Relaxed structures from a DFT study of the reaction Nb-O + H2O → Nb-OH + H-O of one molecule with one Nb-O bond in amorphous Nb2O5

They can include metastable forms, forms that only their symmetry keeps from distorting, and reference structures, such as a clean host or a free molecule. Many lattices were held, and may come from another functional. Learned potentials proposed many of the starting structures, and made any amorphous part.

A cell of the film after the reaction (2 H, 30 Nb and 76 O atoms), relaxed in r2SCAN+rVV10:
108
Lattice="11.7496 0.6329 -0.6674 0.645 11.8443 -0.1247 -0.666 -0.1258 11.2873" pbc="T T T"
O 10.461 11.899 -0.669
O 2.053 7.159 -0.09
Nb 10.29 3.922 0.095
O 1.997 1.528 0.309
Nb 5.402 5.491 0.306
O 3.038 9.38 0.427
Nb 6.405 11.976 0.44
O 4.612 1.587 0.55
O 11.646 6.897 0.53
Nb 11.472 10.743 0.475
O 11.152 2.297 0.625
O 8.921 5.083 0.728
O 3.814 4.325 0.824
O 8.022 10.598 0.934
Nb 8.539 8.725 1.148
O 4.537 6.894 1.214
O 10.47 9.234 1.238
O 6.566 4.81 1.485
Nb 3.489 2.711 1.625
O 7.22 7.518 1.606
O 5.38 10.878 1.581
Nb 3.019 7.877 1.658
O 1.245 11.136 1.655
O 10.992 4.353 1.96
O 6.836 0.998 2.113
Nb 0.98 1.087 2.144
O 10.426 11.811 2.09
O 1.742 3.109 2.291
Nb 8.161 5.878 2.331
O 9.567 7.232 2.293
Nb 11.752 7.631 2.26
O 1.047 8.871 2.474
O 1.984 6.666 2.638
Nb 8.705 11.634 2.614
O 2.937 0.68 2.668
O 3.807 9.06 2.946
O 4.441 2.95 3.231
H 1.475 9.403 3.169
Nb 4.372 10.847 3.219
O 8.357 9.763 3.281
O 8.889 4.837 3.711
H 11.439 9.817 3.66
O 6.746 6.267 3.756
O 0.488 1.61 3.853
Nb 0.487 3.631 3.962
O 11.418 8.905 4
O 0.164 5.629 4.128
O 5.889 10.713 4.234
O 8.537 12.026 4.509
O 2.826 10.867 4.581
O 2.346 3.924 4.736
O 11.194 3.962 4.86
Nb 4.034 3.265 5.088
Nb 7.636 9.983 5.103
O 5.182 4.767 5.421
Nb 9.433 4.222 5.479
Nb 6.209 6.356 5.494
O 7.076 8.35 5.486
O 3.442 1.436 5.559
O 8.641 2.586 5.61
O 5.862 2.252 5.732
O 4.629 7.431 5.705
O 9.451 9.973 6.032
O 8.113 5.78 6.091
Nb 11.166 9.315 6.096
Nb 7.26 1.258 6.157
O 10.601 7.444 6.181
O 0.51 10.219 6.208
Nb 2.378 10.593 6.33
O 7.05 11.266 6.479
O 2.82 8.823 6.692
O 4.224 11.057 7.127
O 3.6 3.305 7.158
O 10.099 4.771 7.16
Nb 3.313 1.268 7.442
Nb 9.463 6.603 7.435
O 1.493 0.443 7.549
O 5.906 6.525 7.642
Nb 4.136 7.638 7.565
O 3.275 5.934 7.848
O 7.865 1.422 7.913
O 8.25 7.986 7.856
O 4.938 0.976 8.295
O 5.541 8.917 8.272
Nb 5.97 10.82 8.343
O 0.253 8.657 8.409
Nb 3.001 4.274 8.741
O 11.133 1.955 8.809
O 10.747 7.036 8.888
O 2.386 2.25 9.023
O 7.673 11.031 8.973
O 8.271 5.757 9.056
Nb 7.063 7.081 9.152
O 3.024 8.211 9.16
O 1.425 4.772 9.649
O 1.744 10.817 9.605
Nb 1.025 0.926 9.736
Nb 7.911 0.964 9.788
O 4.38 4.286 9.905
Nb 1.577 8.994 10.019
O 5.232 10.987 10.107
O 8.537 2.721 10.262
O 10.964 4.579 10.38
O 5.669 6.486 10.386
O 11.515 9.747 10.35
O 7.803 8.21 10.638
O 6.428 1.1 10.798
Nb 0.097 5.671 10.779

A cell of the film with the gas or its products, at a minimum along the reaction's path (2 H, 30 Nb and 76 O atoms), relaxed in r2SCAN+rVV10:
108
Lattice="11.7496 0.6329 -0.6674 0.645 11.8443 -0.1247 -0.666 -0.1258 11.2873" pbc="T T T"
O 2.068 7.11 -0.156
O 2.176 1.893 -0.058
O 3.185 9.511 0.183
H 0.058 0.802 0.255
Nb 10.414 3.82 0.335
Nb 5.241 5.546 0.332
Nb 11.517 10.722 0.481
Nb 6.428 12.065 0.496
O 11.836 6.717 0.606
O 4.691 1.688 0.678
O 11.431 2.099 0.809
O 3.552 4.387 0.788
O 8.971 4.965 0.81
O 8.03 10.636 0.922
Nb 8.514 8.759 1.172
O 10.532 9.262 1.218
Nb 3.18 2.67 1.347
O 4.349 6.883 1.304
Nb 2.982 8.198 1.385
O 6.481 4.885 1.47
O 7.211 7.557 1.607
O 5.426 10.995 1.665
O 10.403 11.906 1.999
O 6.896 1.045 2.133
O 10.975 4.149 2.175
Nb 11.596 7.594 2.244
O 1.191 10.815 2.153
Nb 8.082 5.836 2.337
O 9.569 7.223 2.254
O 1.344 8.069 2.371
O 1.649 2.83 2.521
O 2.815 0.575 2.583
Nb 8.739 11.653 2.62
Nb 0.914 0.825 2.776
O 3.871 9.113 2.863
O 4.31 2.929 3.109
O 8.375 9.76 3.237
Nb 4.391 10.821 3.295
O 8.831 4.834 3.719
O 6.773 6.346 3.743
O 0.585 5.568 3.897
O 11.472 8.648 4.011
Nb 0.585 3.64 4.147
O 5.925 10.658 4.288
O 0.43 1.498 4.37
O 8.597 12.024 4.524
O 2.889 10.931 4.656
Nb 4.182 3.175 4.904
O 2.385 3.788 4.872
O 11.196 4.249 4.987
Nb 7.656 9.941 5.088
O 5.279 4.73 5.289
O 3.656 1.362 5.456
Nb 6.212 6.336 5.497
O 7.098 8.323 5.52
O 8.738 2.549 5.641
Nb 9.388 4.251 5.551
O 6.005 2.235 5.657
O 4.632 7.385 5.704
Nb 11.213 9.16 5.767
O 9.532 9.858 5.833
O 8.085 5.767 6.124
Nb 7.343 1.214 6.199
O 10.553 7.339 6.285
O 0.565 10.165 6.292
Nb 2.388 10.622 6.418
O 7.196 11.2 6.512
O 2.936 8.867 6.743
O 3.805 3.292 7.104
O 4.318 11.068 7.199
O 1.637 0.596 7.349
O 9.959 4.707 7.284
Nb 3.541 1.284 7.356
Nb 9.441 6.575 7.559
Nb 4.147 7.587 7.579
O 5.888 6.486 7.661
O 3.247 5.888 7.762
O 8.225 7.964 7.936
O 7.986 1.425 7.974
O 5.177 0.972 8.188
O 0.387 8.398 8.249
O 5.561 8.88 8.345
Nb 5.984 10.781 8.409
Nb 3.057 4.216 8.647
O -0.313 1.74 8.848
O 2.623 2.181 8.936
O 10.723 6.917 9.027
O 1.804 10.685 8.958
O 7.702 11.007 9.043
O 8.156 5.743 9.153
Nb 6.988 7.089 9.208
O 3.064 8.066 9.187
Nb 1.069 0.941 9.421
O 1.407 4.647 9.521
Nb 1.496 8.958 9.64
H 11.372 12.092 9.617
Nb 7.883 0.92 9.817
O 4.329 4.332 9.93
O 5.229 11.084 10.122
O 8.801 2.493 10.486
O 11.016 4.456 10.528
O 5.543 6.549 10.455
O 9.77 11.619 10.591
O 7.78 8.23 10.668
O -0.245 0.004 10.842
O 6.4 1.21 10.781
Nb 0.21 5.531 10.773
O -0.045 9.173 11.012

A cell of the film with the gas or its products, at a minimum along the reaction's path (2 H, 30 Nb and 76 O atoms), relaxed in r2SCAN+rVV10:
108
Lattice="11.7496 0.6329 -0.6674 0.645 11.8443 -0.1247 -0.666 -0.1258 11.2873" pbc="T T T"
O 2.066 7.232 -0.14
O 1.862 1.097 0.231
Nb 10.376 3.868 0.181
O 3.194 9.52 0.294
Nb 5.369 5.538 0.401
Nb 11.41 10.837 0.424
Nb 6.449 11.967 0.516
O 4.58 1.541 0.567
O 11.833 6.751 0.635
O 11.216 2.193 0.716
O 9.001 5.036 0.831
O 3.887 4.284 0.937
O 8.078 10.61 0.983
Nb 8.601 8.765 1.214
O 10.573 9.291 1.216
O 4.401 6.869 1.308
Nb 3.079 8.215 1.514
O 6.594 4.879 1.551
O 7.3 7.544 1.698
O 5.46 10.912 1.692
Nb 3.632 2.668 1.784
O 1.246 10.905 1.917
O 11.086 4.272 2.044
O 10.401 11.912 2.03
Nb 1.041 0.904 2.131
O 6.83 0.994 2.198
O 1.817 2.957 2.183
O 9.654 7.247 2.338
Nb 8.187 5.856 2.39
Nb 11.683 7.602 2.393
O 1.453 8.004 2.481
O 3.01 0.676 2.709
Nb 8.75 11.677 2.708
O 3.955 9.131 2.942
O 4.648 2.932 3.302
O 8.428 9.78 3.324
Nb 4.455 10.887 3.353
O 8.964 4.86 3.775
O 6.802 6.249 3.824
O 0.619 1.525 3.876
O 0.649 5.554 3.923
Nb 0.619 3.47 4.002
O 11.491 8.688 4.062
O 5.996 10.739 4.328
O 8.678 12.027 4.596
O 2.494 3.752 4.733
O 2.931 10.846 4.675
O 11.307 4.068 4.9
Nb 4.203 3.199 5.184
Nb 7.702 10.001 5.159
O 5.3 4.721 5.523
O 7.139 8.359 5.546
O 3.658 1.338 5.597
O 6.046 2.175 5.578
Nb 9.529 4.251 5.574
Nb 6.287 6.351 5.571
O 8.822 2.585 5.785
O 4.697 7.375 5.763
Nb 11.258 9.179 5.844
O 9.571 9.875 5.991
O 8.183 5.757 6.178
Nb 7.389 1.295 6.314
O 10.635 7.35 6.312
O 0.568 10.175 6.365
Nb 2.442 10.51 6.401
O 7.186 11.278 6.565
O 2.888 8.737 6.754
O 3.701 3.218 7.217
O 4.282 10.977 7.189
O 10.166 4.745 7.263
O 1.55 0.44 7.459
Nb 3.364 1.209 7.466
H 9.987 11.258 7.472
Nb 9.499 6.585 7.572
Nb 4.174 7.539 7.645
O 9.831 12.208 7.613
O 5.944 6.467 7.721
H 10.053 0.855 7.9
O 3.302 5.824 7.862
O 8.278 7.969 7.953
O 7.254 1.904 8.084
O 0.432 8.424 8.319
O 5.588 8.85 8.349
Nb 5.975 10.756 8.441
O 4.873 0.881 8.471
O 11.135 1.78 8.617
Nb 3.039 4.197 8.822
O 7.699 11.057 9.005
O 2.374 2.174 9.053
O 10.739 7 9.055
O 8.257 5.742 9.165
Nb 7.064 7.077 9.241
O 3.111 8.069 9.23
O 1.799 10.667 9.322
Nb 1.04 0.761 9.655
Nb 7.848 1.03 9.716
O 1.51 4.721 9.763
Nb 1.499 8.843 9.802
O 4.399 4.295 9.999
O 5.317 10.87 10.221
O 8.658 2.68 10.317
O 11.005 4.489 10.405
O 5.642 6.528 10.477
O 9.805 11.805 10.55
O 7.833 8.216 10.713
O 6.476 1.108 10.873
Nb 0.155 5.636 10.891
O -0.11 9.248 11.015

A cell of the film with the gas or its products, at a minimum along the reaction's path (2 H, 30 Nb and 76 O atoms), relaxed in r2SCAN+rVV10:
108
Lattice="11.7496 0.6329 -0.6674 0.645 11.8443 -0.1247 -0.666 -0.1258 11.2873" pbc="T T T"
O 2.015 1.994 -0.102
H 1.197 2.538 -0.047
O 2.148 6.799 0.103
O 3.204 9.363 0.155
Nb 10.354 3.719 0.327
Nb 5.263 5.56 0.39
Nb 6.353 11.982 0.42
O 4.522 1.565 0.504
Nb 11.489 10.667 0.493
O 11.674 6.689 0.627
O 11.386 2.047 0.778
O 3.665 4.341 0.907
O 8.983 4.919 0.859
O 7.978 10.592 0.895
Nb 8.477 8.722 1.182
O 10.488 9.247 1.266
O 4.429 6.875 1.431
Nb 2.959 8.084 1.394
Nb 3.332 2.657 1.531
O 6.508 4.851 1.496
O 7.182 7.51 1.611
O 5.38 10.902 1.595
O 10.295 11.931 1.884
O 6.742 1 2.107
O 10.943 4.074 2.197
O 1.155 10.75 2.179
O 9.52 7.211 2.307
Nb 11.561 7.589 2.338
O 1.655 2.823 2.442
Nb 8.084 5.815 2.383
O 2.816 0.564 2.495
O 1.34 7.949 2.452
Nb 8.652 11.659 2.562
Nb 0.892 0.782 2.667
O 3.805 9.084 2.874
O 4.39 2.88 3.13
O 8.336 9.77 3.226
Nb 4.348 10.786 3.246
O 8.853 4.828 3.771
O 6.79 6.341 3.792
O 0.517 5.517 3.913
O 11.397 8.649 4.047
Nb 0.539 3.565 4.124
O 5.892 10.649 4.246
O 0.45 1.468 4.282
O 8.549 12.063 4.465
O 2.907 10.99 4.606
O 2.405 3.812 4.782
Nb 4.159 3.228 4.983
O 11.222 4.202 5.009
Nb 7.595 9.972 5.056
O 5.296 4.743 5.321
O 3.706 1.404 5.434
Nb 6.212 6.369 5.549
O 7.07 8.355 5.543
Nb 9.415 4.281 5.599
O 6.026 2.284 5.743
O 8.774 2.572 5.686
O 4.607 7.364 5.733
Nb 11.165 9.27 5.801
O 9.486 9.94 5.816
Nb 7.376 1.24 6.18
O 8.114 5.799 6.168
O 0.56 10.219 6.196
O 10.59 7.443 6.37
Nb 2.391 10.648 6.383
O 7.164 11.239 6.484
O 2.904 8.867 6.645
O 3.748 3.322 7.093
O 4.354 11.106 7.075
O 1.638 0.71 7.224
Nb 3.551 1.311 7.34
O 10.03 4.77 7.308
Nb 9.468 6.629 7.605
Nb 4.046 7.612 7.599
O 5.854 6.494 7.686
O 3.213 5.89 7.832
O 7.98 1.38 7.974
O 8.199 7.975 7.968
O 5.136 0.963 8.261
O 5.459 8.892 8.307
Nb 5.97 10.776 8.326
O 0.186 8.743 8.358
O 2.114 10.707 8.579
Nb 2.986 4.209 8.724
O -0.437 1.489 8.903
O 2.613 2.162 8.937
O 7.7 10.945 9
O 10.729 6.956 9.082
O 2.815 8.156 9.094
O 8.156 5.734 9.167
Nb 6.962 7.055 9.21
Nb 1.074 0.834 9.313
O 1.364 4.6 9.595
Nb 1.417 9.278 9.656
Nb 7.918 0.808 9.789
O 4.269 4.347 9.989
H 11.707 12.152 9.973
O 5.206 11.003 10.059
O 8.709 2.475 10.472
O 5.507 6.563 10.46
O 0.896 11.294 10.498
O 9.961 11.62 10.462
O 11.04 4.325 10.559
O 7.76 8.199 10.683
O 6.452 1.05 10.811
Nb 0.115 5.489 10.899
O -0.024 8.973 11.157

A cell of the film after the reaction (2 H, 30 Nb and 76 O atoms), relaxed in r2SCAN+rVV10:
108
Lattice="11.7496 0.6329 -0.6674 0.645 11.8443 -0.1247 -0.666 -0.1258 11.2873" pbc="T T T"
O 2.018 2.014 -0.082
H 1.195 2.552 -0.041
O 2.173 6.758 0.125
O 3.275 9.247 0.164
H 2.604 11.352 0.218
Nb 10.368 3.707 0.347
Nb 5.264 5.542 0.382
Nb 11.501 10.717 0.431
Nb 6.353 11.991 0.417
O 4.515 1.569 0.511
O 11.647 6.734 0.612
O 11.384 2.042 0.834
O 3.668 4.325 0.917
O 9.011 4.936 0.853
O 7.969 10.601 0.898
Nb 8.499 8.741 1.153
O 10.511 9.29 1.229
Nb 2.992 8.007 1.427
Nb 3.316 2.65 1.544
O 6.541 4.842 1.453
O 4.46 6.81 1.509
O 7.204 7.526 1.601
O 5.354 10.914 1.586
O 10.296 11.956 1.875
O 6.737 1.004 2.106
O 10.935 4.079 2.221
O 1.159 10.769 2.155
O 9.533 7.241 2.292
O 2.779 0.545 2.444
Nb 8.101 5.837 2.353
Nb 11.557 7.655 2.391
O 1.645 2.808 2.483
O 1.36 7.936 2.468
Nb 8.66 11.672 2.56
Nb 0.872 0.792 2.746
O 3.808 9.076 2.892
O 4.376 2.866 3.142
O 8.354 9.785 3.232
Nb 4.339 10.78 3.243
O 8.856 4.868 3.762
O 6.773 6.334 3.76
O 0.506 5.538 3.887
Nb 0.526 3.591 4.148
O 11.382 8.649 4.066
O 5.882 10.65 4.239
O 0.434 1.505 4.356
O 8.555 12.07 4.466
O 2.85 11.036 4.558
O 2.395 3.856 4.781
Nb 4.142 3.249 4.989
O 11.214 4.263 5.037
Nb 7.6 9.987 5.052
O 5.281 4.76 5.313
O 3.666 1.418 5.425
Nb 6.217 6.38 5.511
O 7.07 8.363 5.518
Nb 9.392 4.303 5.593
O 5.999 2.297 5.728
O 8.751 2.595 5.657
O 4.601 7.39 5.685
Nb 11.145 9.265 5.865
O 9.468 9.945 5.871
Nb 7.352 1.257 6.165
O 8.082 5.806 6.155
O 0.508 10.211 6.152
Nb 2.329 10.671 6.344
O 10.546 7.418 6.353
O 7.128 11.266 6.463
O 2.877 8.901 6.607
O 3.71 3.338 7.084
O 4.278 11.122 7.088
O 1.587 0.728 7.223
Nb 3.495 1.33 7.323
O 9.972 4.76 7.325
Nb 4.042 7.624 7.528
Nb 9.445 6.629 7.625
O 5.823 6.511 7.662
O 3.179 5.926 7.793
O 7.946 1.414 7.958
O 8.175 7.98 7.961
O 5.078 0.98 8.249
O 5.44 8.914 8.268
Nb 5.931 10.803 8.316
O 11.261 1.99 8.414
O 0.19 8.693 8.353
O 1.907 10.705 8.489
Nb 2.931 4.248 8.709
O 2.546 2.191 8.92
O 7.659 10.976 8.974
O 10.692 6.971 9.088
O 2.846 8.188 9.075
O 8.101 5.742 9.16
Nb 6.92 7.075 9.194
Nb 1.095 0.815 9.356
O 1.33 4.632 9.577
Nb 1.465 9.265 9.66
Nb 7.91 0.833 9.774
O 4.224 4.372 9.97
O 5.175 11.013 10.059
O 9.904 11.6 10.431
O 8.699 2.478 10.501
O 5.481 6.583 10.466
O 11.05 4.322 10.579
O 7.751 8.216 10.661
O 1.399 11.218 10.698
O 6.436 1.056 10.798
Nb 0.064 5.514 10.943
O 0.014 9.003 11.123
